Relaxed crystal structures

Cs2AgBiF6 (Fm-3m), relaxed in optB86b-vdW:
{"group": "Fm-3m", "cell": {"a": 9.375}, "sites": [["Cs", "8c", 0.25, 0.25, 0.25], ["Ag", "4a", 0, 0, 0], ["Bi", "4b", 0.5, 0.5, 0.5], ["F", "24e", 0.2583, 0, 0]]}

Cs2AgBiCl6 (Fm-3m), relaxed in optB86b-vdW:
{"group": "Fm-3m", "cell": {"a": 10.748}, "sites": [["Cs", "8c", 0.25, 0.25, 0.25], ["Ag", "4a", 0, 0, 0], ["Bi", "4b", 0.5, 0.5, 0.5], ["Cl", "24e", 0.2481, 0, 0]]}

Ag3BiCl6 (R-3), relaxed in optB86b-vdW:
{"group": "R-3", "cell": {"a": 6.93, "c": 18.538}, "sites": [["Ag", "3a", 0, 0, 0], ["Ag", "6c", 0, 0, 0.2995], ["Bi", "3b", 0, 0, 0.5], ["Cl", "18f", 0.0067, 0.3589, 0.254]]}

Rb2AgBiF6 (Fm-3m), relaxed in optB86b-vdW:
{"group": "Fm-3m", "cell": {"a": 9.285}, "sites": [["Rb", "8c", 0.25, 0.25, 0.25], ["Ag", "4a", 0, 0, 0], ["Bi", "4b", 0.5, 0.5, 0.5], ["F", "24e", 0.2572, 0, 0]]}

RbAgBi2O4 (C2/m), relaxed in optB86b-vdW:
{"group": "C2/m", "cell": {"a": 14.648, "b": 3.518, "c": 6.39, "beta": 98.22}, "sites": [["Rb", "2a", 0, 0, 0], ["Ag", "2d", 0, 0.5, 0.5], ["Bi", "4i", 0.2094, 0, 0.7654], ["O", "4i", 0.1943, 0, 0.0941], ["O", "4i", 0.3963, 0, 0.2506]]}

Rb2AgBiCl6 (Fm-3m), relaxed in optB86b-vdW:
{"group": "Fm-3m", "cell": {"a": 10.69}, "sites": [["Rb", "8c", 0.25, 0.25, 0.25], ["Ag", "4a", 0, 0, 0], ["Bi", "4b", 0.5, 0.5, 0.5], ["Cl", "24e", 0.2477, 0, 0]]}

Cs2AgBiBr6 (Fm-3m), relaxed in optB86b-vdW:
{"group": "Fm-3m", "cell": {"a": 11.268}, "sites": [["Cs", "8c", 0.25, 0.25, 0.25], ["Ag", "4a", 0, 0, 0], ["Bi", "4b", 0.5, 0.5, 0.5], ["Br", "24e", 0.2467, 0, 0]]}

AgBiI4 (Imma), relaxed in optB86b-vdW:
{"group": "Imma", "cell": {"a": 8.558, "b": 8.673, "c": 12.248}, "sites": [["Ag", "4c", 0.25, 0.25, 0.25], ["Bi", "4a", 0, 0, 0], ["I", "8h", 0, 0.0095, 0.2513], ["I", "8i", 0.2386, 0.25, 0.5129]]}

AgBiS2 (R-3m), relaxed in optB86b-vdW:
{"group": "R-3m", "cell": {"a": 4.027, "c": 18.772}, "sites": [["Ag", "3a", 0, 0, 0], ["Bi", "3b", 0, 0, 0.5], ["S", "6c", 0, 0, 0.2541]]}
